Relaxed structures: C2/m Nb2Se(001) on C2/m AlWO4(20-1)

3 cells of Nb2Se(001) on 2 of AlWO4(20-1), with [110] along [1-12]; the film is strained by +4.2% and −4.0% in the plane and +0.4% along its normal. The learned potential PET-MAD placed the film on the substrate, for up to three pairs of terminations. DFT then relaxed up to 6 Å on each side of the interface, with the rest of the substrate held and the rest of the film rigid, and the same atoms of each slab alone.

The interface (28 Al, 48 Nb, 112 O, 24 Se and 28 W atoms), relaxed in r2SCAN+rVV10:
240
Lattice="-2.8548 6.3002 0 -8.5644 -6.3002 0 0 0 56" pbc="T T F"
O -8.562 -6.273 7.529
O -5.707 0.028 7.529
O -8.565 -0.061 7.78
O -2.855 -0.06 7.78
O -7.156 -4.365 8.905
O -10.029 -1.997 8.899
O -7.101 -1.995 8.899
O -4.319 -1.997 8.899
W -10.089 -0.036 8.918
W -7.036 -0.036 8.922
W -4.379 -0.036 8.918
W -1.326 -0.036 8.922
O -7.118 1.933 8.904
O -4.301 1.936 8.905
O -1.408 1.933 8.904
O -4.246 4.305 8.899
Al -8.565 -3.153 9.105
Al -5.71 3.148 9.105
Al -5.71 -3.223 9.265
Al -2.855 3.077 9.265
O -8.565 -0.003 10.275
O -2.855 -0.003 10.275
O -5.711 -0.047 10.4
O -2.856 6.253 10.4
O -8.567 -3.142 10.877
O -5.712 3.159 10.877
O -5.708 -3.193 11.05
O -2.854 3.108 11.05
Al -8.565 0.025 12.201
Al -2.856 0.025 12.201
O -7.178 -5.074 12.293
O -9.964 -1.261 12.297
O -7.165 -1.261 12.296
O -4.254 -1.261 12.297
O -7.098 1.225 12.294
O -4.323 1.226 12.293
O -1.389 1.225 12.294
O -4.311 5.04 12.296
W -9.863 -3.167 12.363
W -7.265 -3.167 12.364
Al -5.71 -0.058 12.407
W -7.008 3.133 12.363
W -4.41 3.134 12.364
Al -2.856 6.242 12.407
O -5.71 -3.154 13.643
O -2.855 3.146 13.643
O -8.564 -3.188 13.831
O -5.71 3.112 13.831
O -8.564 0.006 14.132
O -2.855 0.006 14.132
O -5.71 -0.028 14.321
O -2.855 6.273 14.321
Al -5.71 -3.134 15.515
Al -2.855 3.166 15.515
O -7.116 -4.414 15.624
O -9.971 -1.914 15.614
O -7.158 -1.914 15.614
O -4.261 -1.914 15.614
W -9.867 -0.014 15.619
W -7.262 -0.014 15.619
W -4.157 -0.014 15.619
W -1.552 -0.014 15.619
O -7.158 1.886 15.624
O -4.261 1.886 15.624
O -1.448 1.886 15.624
O -4.303 4.386 15.614
Al -8.564 -3.194 15.723
Al -5.71 3.106 15.723
O -5.71 -0.001 16.918
O 0 -0.001 16.918
O -8.564 -0.035 17.106
O -2.855 -0.035 17.106
O -5.71 -3.14 17.408
O -2.855 3.16 17.408
O -8.564 -3.174 17.596
O -5.71 3.126 17.596
Al -8.564 -6.281 18.791
Al -5.71 0.02 18.791
O -7.116 -5.061 18.89
W -7.012 -3.161 18.895
W -4.407 -3.161 18.895
O -10.013 -1.26 18.899
O -7.116 -1.26 18.899
O -4.303 -1.26 18.899
O -7.158 1.239 18.89
O -4.261 1.239 18.89
O -1.448 1.239 18.89
W -4.157 3.14 18.895
W -1.552 3.14 18.895
O -4.261 5.04 18.899
Al -8.564 -0.041 18.998
Al -2.855 -0.041 18.998
O -8.564 -3.147 20.193
O -5.71 3.153 20.193
O -5.71 -3.181 20.382
O -2.855 3.119 20.382
O -8.564 -6.287 20.683
O -5.71 0.014 20.683
O -8.564 -0.021 20.871
O -2.855 -0.021 20.871
Al -8.564 -3.127 22.066
Al -5.71 3.173 22.066
O -7.158 -4.407 22.175
O -10.013 -1.907 22.165
O -7.116 -1.907 22.165
O -4.303 -1.907 22.165
W -10.117 -0.007 22.17
W -7.012 -0.007 22.17
W -4.407 -0.007 22.17
W -1.302 -0.007 22.17
O -7.116 1.893 22.175
O -4.303 1.893 22.175
O -1.407 1.893 22.175
O -4.261 4.393 22.165
Al -5.71 -3.187 22.274
Al -2.855 3.113 22.274
O -8.564 0.006 23.468
O -2.855 0.006 23.468
O -5.71 -0.028 23.657
O -2.855 6.273 23.657
O -8.564 -3.133 23.958
O -5.71 3.167 23.958
O -5.71 -3.167 24.147
O -2.855 3.133 24.147
W -9.864 -3.151 25.433
W -7.273 -3.152 25.427
Al -8.57 0.028 25.376
Al -2.848 0.03 25.375
W -7.003 3.148 25.424
W -4.408 3.147 25.431
O -7.161 -5.055 25.476
O -4.25 -1.252 25.476
O -9.974 -1.248 25.491
O -7.167 -1.25 25.483
O -7.12 1.245 25.471
O -4.296 1.248 25.464
O -1.403 1.248 25.468
O -4.299 5.049 25.485
Al -5.707 -0.035 25.58
Al -2.856 6.27 25.61
O -5.71 -3.136 26.718
O -2.855 3.168 26.744
O -8.57 -3.183 26.934
O -5.706 3.125 26.927
O -8.586 0.023 27.325
O -2.824 0.03 27.309
O -5.686 -0.001 27.456
O -0.019 0.022 27.53
Al -5.709 -3.059 28.497
Al -2.858 3.223 28.548
Al -8.579 -3.127 28.723
Al -5.699 3.145 28.714
O -7.145 -1.926 28.825
W -4.12 0.026 28.801
W -9.861 0.069 28.849
W -7.248 0.053 28.808
O -7.083 -4.297 28.929
O -10.003 -1.895 28.882
O -4.274 -1.942 28.869
W -1.582 0.039 28.864
O -7.197 1.998 28.887
O -4.233 1.996 28.911
O -4.28 4.376 28.919
O -1.477 2.014 28.95
O -5.715 0.136 29.942
O -8.557 -6.06 30.207
O -8.515 -0.204 30.245
O -2.902 -0.286 30.362
Nb -8.641 -5.265 32.193
Se -8.383 -2.674 32.248
Nb -2.944 -0.903 32.321
Se -5.559 -0.538 32.446
Se -2.613 1.684 32.374
Nb -5.78 -3.094 32.484
Se -6.004 2.781 32.663
Se -3.217 4.819 32.737
Se -8.896 0.645 32.763
Nb -7.42 -1.072 34.386
Nb -4.536 1.032 34.394
Nb -1.69 3.141 34.404
Nb -7.384 -3.934 34.545
Nb -1.647 0.278 34.547
Nb -4.514 -1.84 34.593
Nb -10.288 -0.391 34.712
Nb -7.397 1.714 34.706
Nb -4.565 3.807 34.733
Nb -8.774 -2.199 36.681
Nb -5.923 -0.101 36.683
Nb -3.06 1.999 36.676
Nb -8.836 -4.964 36.843
Nb -5.981 -2.863 36.843
Nb -3.127 -0.763 36.843
Nb -8.811 0.606 37.041
Nb -5.956 2.706 37.041
Nb -3.101 4.807 37.041
Se -7.328 -1.125 38.647
Se -4.473 0.976 38.647
Se -1.618 3.076 38.647
Se -10.654 0.016 39.063
Se -7.8 2.116 39.063
Se -4.945 4.216 39.063
Nb -7.562 -3.693 39.218
Nb -4.707 -1.593 39.218
Nb -1.852 0.507 39.218
Nb -8.374 -5.531 41.519
Nb -5.519 -3.431 41.519
Nb -2.665 -1.331 41.519
Se -8.139 -2.94 41.672
Se -5.284 -0.839 41.672
Se -2.429 1.261 41.672
Se -8.61 0.302 42.084
Se -5.755 2.402 42.084
Se -2.9 4.502 42.084
Nb -7.128 -1.427 43.695
Nb -4.273 0.673 43.695
Nb -1.418 2.773 43.695
Nb -7.099 -4.259 43.889
Nb -4.244 -2.159 43.889
Nb -1.389 -0.058 43.889
Nb -10.019 -0.716 44.056
Nb -7.164 1.385 44.056
Nb -4.31 3.485 44.056
Nb -8.543 -2.471 46.016
Nb -5.688 -0.371 46.016
Nb -2.833 1.73 46.016
Nb -8.578 -5.267 46.184
Nb -5.723 -3.167 46.184
Nb -2.868 -1.067 46.184
Nb -8.537 0.261 46.4
Nb -5.683 2.361 46.4
Nb -2.828 4.461 46.4
Se -7.084 -1.408 48.047
Se -4.229 0.692 48.047
Se -1.374 2.792 48.047
Nb -7.315 -3.996 48.225
Nb -4.461 -1.896 48.225
Nb -1.606 0.204 48.225
Se -10.418 -0.278 48.464
Se -7.563 1.822 48.464
Se -4.708 3.922 48.464

The strained slab of C2/m Nb2Se(001) alone (48 Nb and 24 Se atoms), relaxed in r2SCAN+rVV10:
72
Lattice="-2.8548 6.3002 0 -8.5644 -6.3002 0 0 0 30.24" pbc="T T F"
Se -8.363 -2.566 7.013
Se -5.508 -0.466 7.013
Se -2.653 1.634 7.013
Nb -8.621 -5.128 7.264
Nb -5.766 -3.028 7.264
Nb -2.912 -0.928 7.264
Se -8.855 0.681 7.436
Se -6 2.782 7.436
Se -3.146 4.882 7.436
Nb -7.397 -0.988 9.106
Nb -4.542 1.113 9.106
Nb -1.687 3.213 9.106
Nb -7.363 -3.867 9.315
Nb -4.508 -1.766 9.315
Nb -1.653 0.334 9.315
Nb -10.251 -0.333 9.459
Nb -7.397 1.767 9.459
Nb -4.542 3.867 9.459
Nb -8.768 -2.145 11.423
Nb -5.913 -0.045 11.423
Nb -3.058 2.055 11.423
Nb -8.83 -4.903 11.596
Nb -5.975 -2.803 11.596
Nb -3.12 -0.703 11.596
Nb -8.805 0.667 11.793
Nb -5.95 2.767 11.793
Nb -3.095 4.867 11.793
Se -7.321 -1.064 13.399
Se -4.466 1.036 13.399
Se -1.611 3.137 13.399
Se -10.648 0.076 13.816
Se -7.793 2.177 13.816
Se -4.938 4.277 13.816
Nb -7.556 -3.632 13.97
Nb -4.701 -1.532 13.97
Nb -1.846 0.568 13.97
Nb -8.368 -5.47 16.271
Nb -5.513 -3.37 16.271
Nb -2.658 -1.27 16.271
Se -8.132 -2.879 16.424
Se -5.277 -0.779 16.424
Se -2.422 1.322 16.424
Se -8.603 0.363 16.837
Se -5.748 2.463 16.837
Se -2.894 4.563 16.837
Nb -7.121 -1.367 18.448
Nb -4.266 0.733 18.448
Nb -1.412 2.834 18.448
Nb -7.093 -4.198 18.642
Nb -4.238 -2.098 18.642
Nb -1.383 0.002 18.642
Nb -10.013 -0.655 18.808
Nb -7.158 1.445 18.808
Nb -4.303 3.546 18.808
Nb -8.536 -2.41 20.768
Nb -5.681 -0.31 20.768
Nb -2.827 1.79 20.768
Nb -8.571 -5.206 20.937
Nb -5.716 -3.106 20.937
Nb -2.861 -1.006 20.937
Nb -8.531 0.321 21.152
Nb -5.676 2.422 21.152
Nb -2.821 4.522 21.152
Se -7.077 -1.347 22.8
Se -4.222 0.753 22.8
Se -1.367 2.853 22.8
Nb -7.309 -3.936 22.977
Nb -4.454 -1.835 22.977
Nb -1.599 0.265 22.977
Se -10.411 -0.217 23.216
Se -7.556 1.883 23.216
Se -4.702 3.983 23.216
